Relaxed structures from a DFT study of these cases:
- an N dangling bond (backed by three Ga) with added F near the interface of Al2O3 on GaN(0001)
- an N dangling bond (backed by three Ga) near the interface of Al2O3 on GaN(0001)

They can include metastable forms and reference structures, such as a clean host or a free molecule. Learned potentials proposed many of the starting structures, and made any amorphous part.

A periodic cell (Al52FGa75H3N75O79, charge +2), relaxed in r2SCAN:
285
Lattice="11.4785 0 0 -0.4415 11.47 0 -0.3313 -0.3754 23.6772" pbc="T T T"
N 7.864 5.502 0.048
N 0.789 10.091 0.03
N 8.731 2.463 0.109
N 2.52 4.009 0.081
N 10.952 4.79 0.126
N 6.532 0.18 0.231
N 0.332 1.693 0.188
N 4.744 6.268 0.165
N 6.952 8.562 0.156
N 3.898 9.366 0.183
N 10.034 7.838 0.283
N 9.147 10.896 0.282
N 1.693 7.045 0.404
Ga 5.151 1.492 0.662
Ga 2.158 2.191 0.689
Ga 7.346 3.745 0.663
Ga 4.305 4.475 0.746
Ga 2.538 10.629 0.731
Ga 8.292 0.739 0.84
Ga 10.464 3.01 0.757
Ga 1.207 5.188 0.844
Ga 9.574 6.011 0.797
Ga 6.556 6.754 0.761
Ga 3.531 7.591 0.85
Ga 0.308 8.389 0.827
Ga 5.662 9.84 0.818
Ga 10.959 11.344 0.784
Ga 8.673 9.093 0.874
N 5.183 1.442 2.666
N 2.111 2.2 2.672
N 10.501 2.971 2.719
N 7.396 3.729 2.677
N 4.304 4.491 2.717
N 6.53 6.787 2.731
N 2.54 10.619 2.708
N 10.955 11.373 2.736
N 8.287 0.692 2.775
N 1.225 5.25 2.779
N 9.616 6.015 2.756
N 3.446 7.564 2.783
N 0.356 8.327 2.769
N 8.724 9.091 2.805
N 5.647 9.857 2.762
Ga 3.433 0.932 3.336
Ga 5.643 3.212 3.326
Ga 6.509 0.186 3.363
Ga 0.354 1.695 3.354
Ga 8.728 2.483 3.365
Ga 2.555 3.963 3.371
Ga 10.934 4.742 3.398
Ga 7.844 5.497 3.355
Ga 4.772 6.265 3.366
Ga 1.675 7.039 3.402
Ga 10.058 7.8 3.388
Ga 6.958 8.568 3.398
Ga 3.873 9.363 3.379
Ga 0.797 10.112 3.399
Ga 9.181 10.884 3.39
N 6.519 0.18 5.315
N 3.423 0.932 5.3
N 0.348 1.69 5.316
N 8.742 2.467 5.324
N 5.645 3.221 5.291
N 2.542 3.977 5.328
N 10.94 4.744 5.35
N 7.85 5.515 5.31
N 4.762 6.285 5.317
N 1.663 7.039 5.348
N 10.063 7.805 5.34
N 6.967 8.586 5.344
N 3.867 9.356 5.329
N 0.784 10.102 5.345
N 9.186 10.879 5.342
Ga 5.183 1.447 5.946
Ga 4.315 4.496 5.932
Ga 11.389 -0.084 5.994
Ga 8.287 0.682 5.96
Ga 2.102 2.196 5.98
Ga 10.507 2.959 5.986
Ga 7.406 3.737 5.951
Ga 1.223 5.256 5.995
Ga 9.609 6.024 5.972
Ga 6.532 6.795 5.952
Ga 3.431 7.566 5.956
Ga 0.342 8.32 5.993
Ga 8.744 9.092 5.974
Ga 5.635 9.871 5.96
Ga 2.542 10.629 5.978
N -0.068 -0.103 7.947
N 8.299 0.661 7.911
N 5.179 1.442 7.889
N 2.1 2.192 7.936
N 10.525 2.942 7.943
N 7.421 3.731 7.897
N 4.318 4.503 7.871
N 9.612 6.014 7.918
N 6.547 6.807 7.892
N 3.43 7.566 7.899
N 0.351 8.305 7.942
N 8.771 9.083 7.921
N 5.636 9.874 7.904
N 2.536 10.622 7.923
N 1.222 5.252 7.96
Ga 8.745 2.442 8.548
Ga 5.644 3.224 8.507
Ga 4.776 6.291 8.495
Ga 6.985 8.607 8.522
Ga 3.869 9.352 8.546
Ga 6.518 0.194 8.558
Ga 3.43 0.922 8.592
Ga 0.357 1.659 8.644
Ga 2.579 3.968 8.553
Ga 10.911 4.739 8.591
Ga 7.851 5.519 8.566
Ga 1.683 7.046 8.586
Ga 10.072 7.778 8.597
Ga 0.795 10.073 8.623
Ga 9.201 10.87 8.583
N 5.639 3.249 10.422
N 4.787 6.314 10.409
N 6.993 8.662 10.444
N 6.496 0.243 10.496
N 3.405 0.919 10.536
N 8.749 2.44 10.479
N 2.608 3.969 10.505
N 7.821 5.528 10.517
N 10.076 7.745 10.54
N 3.858 9.368 10.475
N 9.228 10.876 10.521
N 0.354 1.628 10.627
N 10.88 4.738 10.554
N 1.702 7.024 10.557
N 0.808 10.009 10.576
Ga 1.228 5.212 11.016
Ga 7.397 3.717 11.055
Ga 4.38 4.552 11.081
Ga 6.513 6.864 11.085
Ga 3.49 7.583 11.1
Ga 8.774 9.106 11.107
Ga 5.634 9.92 11.074
Ga 8.282 0.665 11.185
Ga 5.151 1.52 11.174
Ga 2.13 2.21 11.223
Ga 10.48 2.924 11.159
Ga 2.541 10.608 11.218
Ga 9.538 6.016 11.295
Ga 0.341 8.233 11.273
Ga -0.507 11.269 11.314
H 8.33 0.565 12.714
O 1.113 5.034 12.838
O 6.591 7.391 12.833
O 4.795 1.946 12.931
O 7.324 3.359 12.864
O 4.789 4.785 12.905
O 3.885 7.502 12.888
O 9.08 8.955 12.919
O 5.328 9.999 12.877
O 1.839 2.459 13.046
O 10.399 3.008 13.077
O 9.04 6.126 13.132
O -0.244 10.704 13.088
O 2.556 10.831 13.082
O 0.233 7.851 13.159
Al 5.609 3.312 13.746
Al 8.146 7.669 13.68
Al 0.509 3.602 13.806
Al 5.298 8.386 13.819
Al 8.728 2.907 13.892
Al 4.033 6.061 13.926
Al 0.849 6.381 13.949
Al 4.158 10.9 13.948
Al 10.571 9.196 14.087
Al 1.135 11.142 14.309
Al 2.842 2.405 14.536
O 8.658 1.326 14.729
O -0.276 5.227 14.826
O 2.435 6.201 14.766
O 6.966 8.63 14.849
Al 9.351 5.737 14.922
O 5.543 0.479 14.998
O 4.123 3.611 14.977
O 4.247 9.424 14.972
O 5.09 6.862 15.056
O 9.658 7.63 15.09
O 3.055 0.735 15.196
O 0.417 0.787 15.166
O 6.665 2.982 15.211
O 8.987 4.018 15.184
O 0.71 9.625 15.224
O 9.44 10.245 15.208
Al 10.143 0.499 15.367
O 1.365 3.145 15.362
Al 7.033 1.176 15.585
O 7.535 5.951 15.626
Al 7.957 9.649 15.944
Al 6.507 7.322 16.126
Al 7.467 4.229 16.279
Al 4.512 0.846 16.492
Al 2.422 6.502 16.516
Al 0.619 1.974 16.632
Al -0.155 5.067 16.638
O 7.263 11.109 16.558
Al 4.345 3.974 16.712
Al 4.069 9.169 16.666
O 10.321 1.432 16.841
O 2.585 8.227 16.849
O 9.729 5.83 16.937
O 0.745 6.503 16.902
Al 0.975 9.113 16.889
Al 9.624 7.616 17.022
O 7.97 8.273 17.074
O 6.151 1.455 17.195
O 3.811 2.374 17.248
O 5.925 4.539 17.343
O 5.331 8.065 17.34
O 3.232 5.218 17.41
O 10.764 8.917 17.425
O -0.023 3.545 17.495
O 3.977 10.768 17.455
O 8.501 3.828 17.765
Al 9.564 2.469 18.022
Al 7.147 0.388 18.078
O 1.521 1.398 18.105
O 1.549 9.868 18.472
Al 9.06 5.369 18.682
O 8.49 1.207 18.767
Al 3.268 2.316 18.926
O 9.69 7.228 18.978
Al 5.072 7.69 19.052
Al 10.262 9.313 19.105
Al 1.522 -0.01 19.207
Al 5.891 4.646 19.167
O 5.904 10.818 19.248
O 2.122 3.677 19.33
O -0.637 11.027 19.304
Al 0.305 3.479 19.377
O 10.714 4.968 19.413
Al 2.935 5.317 19.366
O 4.659 6.022 19.409
O 3.753 8.83 19.417
O 8.675 10.132 19.368
Al 4.093 10.67 19.355
O 10.567 2.203 19.502
O 1.68 6.65 19.476
O 3.388 0.614 19.602
O 4.805 3.275 19.641
Al 1.941 8.46 19.639
Al 9.859 0.513 19.679
O 7.532 5.215 19.694
Al -0.205 6.671 19.812
O 6.487 8.114 19.941
Al 7.101 9.708 19.868
O 0.098 8.505 20.08
O 1.55 -0.225 21.144
O 0.529 3.64 21.309
O 3.109 5.072 21.254
O 4 10.654 21.333
O 9.316 0.643 21.417
O 6.706 2.08 21.359
O 2.045 8.77 21.424
Al 5.217 2.955 21.506
O 5.811 4.772 21.54
O 10.668 6.301 21.513
O 3.406 2.292 21.566
O 8.948 3.855 21.584
Al 7.598 5.14 21.618
O 7.221 9.774 21.645
Al 3.162 0.471 21.653
O 7.981 6.931 21.738
O 10.013 9.274 21.749
Al 0.462 9.619 21.734
O 4.813 7.65 21.75
Al 8.331 2.137 21.884
Al 2.229 3.65 21.851
Al 10.594 4.526 21.905
Al 6.607 8.083 21.874
Al 4.476 5.898 21.963
Al 3.663 9.029 21.989
Al 9.594 7.539 22.123
Al 8.751 10.489 22.131
F 1.49 6.546 22.627
H -0.017 1.296 22.843
H 6.23 -0.221 22.886
N 3.088 0.511 23.654
N 5.254 2.872 23.662

A periodic cell (Al52FGa75H3N75O79), relaxed in r2SCAN:
285
Lattice="11.4785 0 0 -0.4415 11.47 0 -0.3313 -0.3754 23.6772" pbc="T T T"
N 0.79 10.105 0.042
N 8.758 2.47 0.127
N 2.557 3.983 0.135
N 7.885 5.511 0.07
N 6.543 0.192 0.239
N 0.346 1.7 0.205
N 10.967 4.784 0.174
N 4.761 6.271 0.176
N 6.956 8.575 0.17
N 3.91 9.385 0.194
N 10.041 7.846 0.301
N 9.153 10.903 0.293
N 1.696 7.094 0.601
Ga 5.163 1.5 0.668
Ga 2.17 2.195 0.713
Ga 7.376 3.749 0.674
Ga 2.544 10.642 0.735
Ga 10.486 3.02 0.784
Ga 4.322 4.471 0.759
Ga 1.247 5.236 0.809
Ga 9.601 6.004 0.808
Ga 6.576 6.76 0.773
Ga 3.517 7.595 0.808
Ga 0.325 8.39 0.831
Ga 5.671 9.852 0.831
Ga 10.965 11.358 0.794
Ga 8.304 0.752 0.853
Ga 8.68 9.101 0.892
N 5.189 1.45 2.67
N 2.116 2.199 2.694
N 10.505 2.973 2.743
N 7.404 3.734 2.687
N 4.318 4.495 2.732
N 6.537 6.795 2.742
N 2.542 10.631 2.711
N 10.954 11.384 2.745
N 8.29 0.699 2.785
N 1.232 5.253 2.801
N 9.62 6.022 2.771
N 3.451 7.572 2.787
N 0.346 8.345 2.805
N 8.722 9.1 2.818
N 5.649 9.868 2.772
Ga 3.439 0.943 3.347
Ga 5.652 3.218 3.336
Ga 6.513 0.197 3.37
Ga 0.357 1.704 3.368
Ga 8.732 2.489 3.377
Ga 2.562 3.968 3.371
Ga 10.94 4.747 3.4
Ga 7.847 5.502 3.362
Ga 4.779 6.268 3.363
Ga 1.673 7.044 3.395
Ga 10.046 7.807 3.398
Ga 6.955 8.577 3.407
Ga 3.873 9.38 3.374
Ga 0.799 10.136 3.405
Ga 9.182 10.893 3.4
N 6.52 0.185 5.322
N 3.428 0.936 5.309
N 0.349 1.693 5.329
N 8.742 2.472 5.336
N 5.647 3.227 5.301
N 2.544 3.983 5.334
N 7.851 5.52 5.319
N 4.76 6.294 5.319
N 3.867 9.359 5.328
N 10.943 4.75 5.357
N 1.666 7.046 5.351
N 10.065 7.811 5.351
N 6.968 8.591 5.352
N 0.785 10.108 5.352
N 9.187 10.885 5.351
Ga 4.318 4.499 5.93
Ga 11.39 -0.08 5.999
Ga 8.29 0.684 5.965
Ga 5.188 1.45 5.952
Ga 2.105 2.199 5.981
Ga 10.51 2.961 5.988
Ga 7.41 3.74 5.956
Ga 1.227 5.262 5.994
Ga 9.612 6.024 5.973
Ga 6.536 6.799 5.954
Ga 3.432 7.57 5.959
Ga 0.347 8.323 5.994
Ga 8.746 9.098 5.978
Ga 5.638 9.874 5.96
Ga 2.547 10.632 5.979
N 8.295 0.667 7.917
N 5.175 1.451 7.897
N 2.097 2.2 7.94
N 10.52 2.95 7.947
N 7.417 3.739 7.905
N 4.314 4.514 7.872
N 9.61 6.021 7.921
N 6.541 6.813 7.897
N 3.428 7.574 7.905
N 0.349 8.313 7.945
N 8.767 9.088 7.926
N 5.632 9.88 7.906
N 2.534 10.628 7.925
N -0.072 -0.097 7.953
N 1.218 5.26 7.964
Ga 8.738 2.45 8.545
Ga 5.636 3.236 8.505
Ga 2.572 3.978 8.549
Ga 4.769 6.3 8.496
Ga 6.979 8.616 8.518
Ga 3.864 9.364 8.546
Ga 6.513 0.203 8.553
Ga 3.423 0.932 8.588
Ga 0.351 1.668 8.638
Ga 10.906 4.747 8.586
Ga 7.845 5.528 8.562
Ga 1.678 7.056 8.584
Ga 10.069 7.787 8.594
Ga 0.792 10.082 8.621
Ga 9.196 10.878 8.58
N 5.629 3.259 10.425
N 4.782 6.319 10.415
N 6.989 8.666 10.446
N 6.487 0.249 10.495
N 3.398 0.926 10.537
N 8.738 2.45 10.48
N 2.6 3.975 10.505
N 7.818 5.535 10.518
N 10.073 7.751 10.542
N 3.854 9.378 10.482
N 9.219 10.883 10.523
N 0.346 1.634 10.628
N 10.876 4.742 10.555
N 1.699 7.031 10.562
N 0.805 10.019 10.579
Ga 7.39 3.721 11.048
Ga 1.224 5.217 11.009
Ga 10.473 2.927 11.148
Ga 4.374 4.556 11.079
Ga 6.514 6.867 11.074
Ga 3.49 7.589 11.09
Ga 8.775 9.106 11.099
Ga 5.635 9.923 11.061
Ga 8.279 0.665 11.17
Ga 5.15 1.522 11.162
Ga 2.124 2.214 11.213
Ga 2.538 10.616 11.216
Ga 9.539 6.018 11.285
Ga 0.341 8.238 11.265
Ga -0.51 11.269 11.302
H 8.305 0.581 12.702
O 1.099 5.037 12.835
O 6.592 7.382 12.832
O 4.8 1.937 12.924
O 7.303 3.378 12.863
O 4.75 4.776 12.925
O 3.889 7.518 12.886
O 9.075 8.954 12.92
O 5.345 10 12.874
O 1.828 2.464 13.042
O 10.378 3.007 13.074
O 9.043 6.124 13.135
O -0.25 10.7 13.086
O 2.556 10.849 13.096
O 0.232 7.857 13.164
Al 5.587 3.305 13.748
Al 8.149 7.662 13.673
Al 0.489 3.604 13.794
Al 5.309 8.385 13.811
Al 8.702 2.909 13.882
Al 4.025 6.081 13.92
Al 0.837 6.382 13.947
Al 4.169 10.889 13.931
Al 10.568 9.198 14.081
Al 1.12 11.156 14.312
Al 2.806 2.413 14.545
O 8.613 1.315 14.703
O -0.285 5.226 14.822
O 2.43 6.208 14.759
O 6.968 8.621 14.845
Al 9.352 5.731 14.927
O 5.485 0.493 15.007
O 4.116 3.565 15.012
O 4.255 9.423 14.965
O 0.379 0.806 15.13
O 5.087 6.864 15.057
O 9.66 7.628 15.095
O 2.995 0.765 15.242
O 6.655 2.982 15.208
O 8.973 4.013 15.178
O 0.704 9.645 15.236
O 9.426 10.246 15.204
Al 10.112 0.505 15.325
O 1.337 3.158 15.353
Al 6.992 1.173 15.573
O 7.531 5.949 15.628
Al 7.953 9.639 15.944
Al 6.506 7.322 16.127
Al 7.457 4.23 16.278
Al 4.454 0.867 16.514
Al 2.421 6.514 16.509
O 7.208 11.085 16.533
Al 0.577 1.967 16.618
Al -0.142 5.056 16.638
Al 4.333 3.96 16.742
Al 4.067 9.179 16.657
O 10.262 1.443 16.79
O 2.581 8.241 16.838
O 9.736 5.814 16.932
O 0.744 6.508 16.884
Al 0.973 9.13 16.901
Al 9.632 7.605 17.03
O 7.973 8.263 17.07
O 6.122 1.455 17.187
O 3.791 2.383 17.344
O 5.333 8.086 17.337
O 5.926 4.531 17.35
O 3.24 5.239 17.4
O 10.761 8.925 17.43
O -0.024 3.532 17.477
O 3.956 10.77 17.457
O 8.489 3.825 17.762
Al 9.504 2.435 17.998
Al 7.099 0.36 18.055
O 1.4 1.36 18.089
O 1.549 9.869 18.491
O 8.447 1.161 18.739
Al 9.111 5.343 18.693
O 9.713 7.215 18.953
Al 3.398 2.385 19.085
Al 5.075 7.705 19.05
Al 10.254 9.302 19.12
Al 1.497 -0.001 19.208
Al 5.946 4.671 19.181
O 2.151 3.694 19.316
O 5.87 10.813 19.253
O -0.657 11.009 19.345
O 10.499 2.18 19.445
Al 0.324 3.382 19.36
O 10.786 4.948 19.41
Al 2.954 5.335 19.366
O 4.697 6.03 19.374
O 3.739 8.824 19.429
O 8.656 10.113 19.354
Al 4.056 10.667 19.361
O 1.694 6.656 19.467
O 3.373 0.632 19.595
Al 9.83 0.501 19.67
O 4.905 3.284 19.678
O 7.589 5.22 19.704
Al 1.934 8.453 19.664
Al -0.197 6.663 19.823
O 6.48 8.132 19.95
Al 7.084 9.726 19.885
O 0.1 8.504 20.088
O 1.569 -0.26 21.145
O 3.227 5.05 21.213
O 0.493 3.327 21.257
O 3.959 10.65 21.326
O 9.314 0.648 21.412
O 6.761 2.14 21.392
O 3.403 2.335 21.526
O 10.566 6.334 21.462
O 2.027 8.68 21.478
Al 5.253 2.991 21.563
O 9.044 3.889 21.617
O 5.876 4.806 21.557
Al 7.674 5.148 21.641
Al 3.147 0.507 21.665
O 7.216 9.795 21.657
O 7.959 6.958 21.759
O 4.815 7.663 21.76
O 10.005 9.287 21.751
Al 0.461 9.606 21.754
Al 8.395 2.186 21.903
Al 2.147 3.769 21.89
Al 10.782 4.554 21.934
Al 6.6 8.103 21.896
Al 4.527 5.903 21.979
Al 3.649 9.028 22.006
Al 9.57 7.561 22.144
Al 8.751 10.507 22.147
F 1.078 5.353 22.266
H 6.251 -0.213 22.895
H 0.005 1.335 22.859
N 3.099 0.524 23.655
N 5.278 2.883 23.67

A periodic cell (Al52FGa75H3N75O79, charge -2), relaxed in r2SCAN:
285
Lattice="11.4785 0 0 -0.4415 11.47 0 -0.3313 -0.3754 23.6772" pbc="T T T"
N 2.549 4.013 0.046
N 0.791 10.121 0.046
N 8.764 2.479 0.134
N 10.992 4.789 0.1
N 7.901 5.522 0.072
N 0.345 1.706 0.202
N 4.778 6.292 0.204
N 6.955 8.591 0.189
N 3.911 9.402 0.212
N 6.547 0.203 0.254
N 10.043 7.867 0.321
N 9.154 10.912 0.308
N 1.701 7.115 0.416
Ga 5.164 1.516 0.667
Ga 2.162 2.241 0.684
Ga 7.38 3.766 0.675
Ga 4.3 4.495 0.737
Ga 1.267 5.335 0.733
Ga 2.54 10.653 0.743
Ga 10.508 3.051 0.764
Ga 9.639 6.01 0.785
Ga 6.581 6.77 0.791
Ga 3.437 7.585 0.814
Ga 0.389 8.343 0.821
Ga 10.976 11.363 0.797
Ga 8.309 0.764 0.865
Ga 8.689 9.104 0.912
Ga 5.661 9.858 0.85
N 5.193 1.466 2.671
N 2.124 2.219 2.676
N 10.511 2.992 2.733
N 7.407 3.749 2.688
N 4.318 4.51 2.72
N 2.546 10.647 2.72
N 8.295 0.715 2.798
N 1.238 5.256 2.759
N 9.636 6.033 2.76
N 6.554 6.807 2.756
N 3.486 7.595 2.8
N 0.337 8.377 2.808
N 8.723 9.116 2.837
N 5.657 9.886 2.79
N 10.958 11.404 2.751
Ga 3.437 0.958 3.338
Ga 5.647 3.241 3.327
Ga 1.683 7.064 3.309
Ga 6.515 0.213 3.374
Ga 0.365 1.723 3.353
Ga 8.742 2.509 3.37
Ga 2.553 3.998 3.352
Ga 10.969 4.769 3.381
Ga 7.868 5.519 3.355
Ga 4.778 6.294 3.359
Ga 10.07 7.823 3.392
Ga 6.959 8.59 3.415
Ga 3.875 9.379 3.381
Ga 0.797 10.135 3.406
Ga 9.19 10.907 3.403
N 6.526 0.199 5.332
N 3.432 0.952 5.311
N 0.356 1.707 5.326
N 8.75 2.484 5.338
N 5.653 3.237 5.301
N 2.552 3.993 5.331
N 7.86 5.529 5.322
N 4.773 6.299 5.329
N 1.672 7.057 5.324
N 3.873 9.378 5.344
N 10.95 4.761 5.354
N 10.065 7.82 5.358
N 6.972 8.603 5.367
N 0.792 10.127 5.363
N 9.193 10.896 5.36
Ga 5.191 1.464 5.948
Ga 7.415 3.751 5.949
Ga 4.322 4.512 5.924
Ga 3.432 7.577 5.934
Ga -0.078 -0.068 5.996
Ga 8.298 0.696 5.963
Ga 2.112 2.216 5.973
Ga 10.52 2.978 5.977
Ga 1.237 5.282 5.968
Ga 9.622 6.035 5.966
Ga 6.54 6.805 5.952
Ga 0.359 8.329 5.969
Ga 8.755 9.104 5.977
Ga 5.639 9.884 5.963
Ga 2.55 10.646 5.978
N 8.3 0.676 7.922
N 5.178 1.46 7.902
N 2.1 2.207 7.943
N 10.525 2.958 7.948
N 7.419 3.747 7.907
N 4.318 4.519 7.877
N 9.615 6.028 7.925
N 6.549 6.82 7.906
N 3.433 7.582 7.903
N 0.355 8.321 7.942
N 8.772 9.098 7.934
N 5.638 9.889 7.918
N 2.538 10.638 7.934
N -0.068 -0.087 7.959
N 1.224 5.269 7.96
Ga 8.743 2.46 8.539
Ga 5.638 3.245 8.502
Ga 2.575 3.988 8.539
Ga 4.773 6.307 8.488
Ga 6.986 8.623 8.516
Ga 3.867 9.37 8.539
Ga 6.516 0.211 8.551
Ga 3.425 0.939 8.585
Ga 0.354 1.676 8.632
Ga 10.914 4.755 8.575
Ga 7.852 5.535 8.557
Ga 1.683 7.064 8.57
Ga 10.076 7.795 8.585
Ga 0.796 10.089 8.616
Ga 9.201 10.886 8.581
N 5.63 3.263 10.429
N 4.787 6.321 10.419
N 6.489 0.253 10.498
N 3.399 0.929 10.543
N 8.739 2.456 10.479
N 2.602 3.98 10.507
N 7.823 5.536 10.522
N 10.077 7.754 10.546
N 6.995 8.669 10.452
N 3.856 9.383 10.488
N 9.223 10.886 10.531
N 0.346 1.638 10.632
N 10.88 4.744 10.555
N 1.703 7.035 10.563
N 0.807 10.023 10.589
Ga 7.391 3.724 11.046
Ga 1.227 5.222 11.005
Ga 10.473 2.93 11.144
Ga 4.375 4.559 11.078
Ga 6.521 6.871 11.067
Ga 3.495 7.592 11.085
Ga 8.78 9.109 11.101
Ga 5.639 9.927 11.055
Ga 8.282 0.671 11.17
Ga 5.151 1.526 11.159
Ga 2.124 2.218 11.207
Ga 2.54 10.62 11.221
Ga 9.544 6.019 11.281
Ga 0.345 8.239 11.262
Ga -0.507 11.273 11.309
H 8.305 0.601 12.699
O 1.093 5.039 12.834
O 6.604 7.369 12.835
O 4.793 1.934 12.924
O 7.292 3.377 12.864
O 4.729 4.761 12.943
O 3.9 7.521 12.885
O 9.083 8.952 12.93
O 5.361 9.994 12.876
O 1.823 2.459 13.039
O 10.371 2.999 13.078
O 9.056 6.117 13.141
O -0.249 10.71 13.106
O 2.559 10.846 13.117
O 0.235 7.856 13.171
Al 8.162 7.651 13.677
Al 5.574 3.294 13.756
Al 0.481 3.604 13.789
Al 5.327 8.375 13.81
Al 8.688 2.898 13.884
Al 4.028 6.086 13.918
Al 4.18 10.867 13.93
Al 0.837 6.38 13.955
Al 10.572 9.196 14.093
Al 1.115 11.148 14.344
Al 2.792 2.4 14.546
O 8.592 1.301 14.704
O -0.282 5.215 14.825
O 2.438 6.198 14.755
O 6.979 8.605 14.848
Al 9.355 5.718 14.938
O 5.45 0.497 15.009
O 4.113 3.517 15.049
O 4.274 9.41 14.967
O 5.095 6.855 15.058
O 9.658 7.616 15.108
O 0.374 0.787 15.181
O 6.653 2.971 15.204
O 8.96 4.005 15.175
O 0.693 9.622 15.247
O 9.424 10.251 15.221
Al 10.102 0.514 15.335
O 2.963 0.769 15.28
O 1.326 3.148 15.338
Al 6.968 1.16 15.564
O 7.534 5.941 15.638
Al 7.961 9.618 15.953
Al 6.51 7.313 16.135
Al 7.441 4.226 16.279
Al 4.423 0.876 16.536
Al 2.433 6.519 16.506
O 7.165 11.051 16.51
Al 0.557 2.003 16.642
Al -0.11 5.084 16.642
Al 4.077 9.179 16.662
O 10.226 1.528 16.757
Al 4.304 3.931 16.784
O 0.734 6.586 16.811
O 2.599 8.241 16.827
O 9.752 5.784 16.942
Al 0.953 9.067 16.907
Al 9.632 7.577 17.061
O 7.973 8.24 17.078
O 6.108 1.45 17.179
O 5.91 4.522 17.348
O 5.341 8.084 17.335
O 3.766 2.367 17.429
O 3.199 5.219 17.402
O 10.735 8.918 17.447
O 0.077 3.59 17.492
O 3.962 10.766 17.452
O 8.463 3.819 17.764
Al 7.042 0.306 18.032
Al 9.388 2.385 18.008
O 1.283 1.415 18.183
O 1.521 9.857 18.481
O 8.398 1.083 18.718
Al 9.14 5.31 18.73
O 9.738 7.159 18.954
Al 5.074 7.704 19.053
Al 1.482 -0.006 19.229
Al 3.468 2.386 19.224
Al 5.967 4.69 19.193
Al 10.256 9.284 19.151
Al 0.35 3.247 19.349
O 4.699 6.027 19.337
O 8.646 10.08 19.345
O 5.848 10.779 19.254
O 10.408 2.167 19.407
O 2.181 3.687 19.414
Al 2.959 5.342 19.4
O 1.692 6.654 19.441
O 3.724 8.811 19.393
Al 4.036 10.641 19.372
O -0.674 10.995 19.361
O 10.797 4.876 19.5
O 3.352 0.592 19.559
Al 9.801 0.474 19.674
O 4.98 3.285 19.694
O 7.605 5.234 19.704
Al 1.922 8.448 19.669
Al -0.191 6.621 19.894
Al 7.079 9.717 19.903
O 6.473 8.129 19.954
O 0.095 8.475 20.106
O 1.568 -0.273 21.144
O 0.466 3.084 21.244
O 3.283 5.037 21.223
O 3.955 10.632 21.319
O 9.295 0.631 21.408
O 6.756 2.089 21.402
O 3.436 2.297 21.428
O 10.478 6.316 21.473
O 2.036 8.696 21.461
Al 5.289 2.998 21.593
O 9.013 3.858 21.589
O 5.899 4.82 21.56
Al 3.145 0.482 21.681
Al 7.689 5.165 21.673
O 9.995 9.29 21.747
O 7.207 9.802 21.666
Al 2.115 3.734 21.783
Al 10.779 4.478 21.828
O 7.938 6.979 21.771
O 4.808 7.664 21.758
Al 0.466 9.596 21.789
Al 8.384 2.171 21.917
F 1.011 5.236 21.85
Al 6.585 8.112 21.927
Al 4.539 5.902 22.033
Al 3.64 9.019 22.043
Al 9.553 7.567 22.18
Al 8.747 10.504 22.17
H 6.26 -0.204 22.911
H 0.01 1.36 22.855
N 3.1 0.544 23.648
N 5.275 2.898 23.66
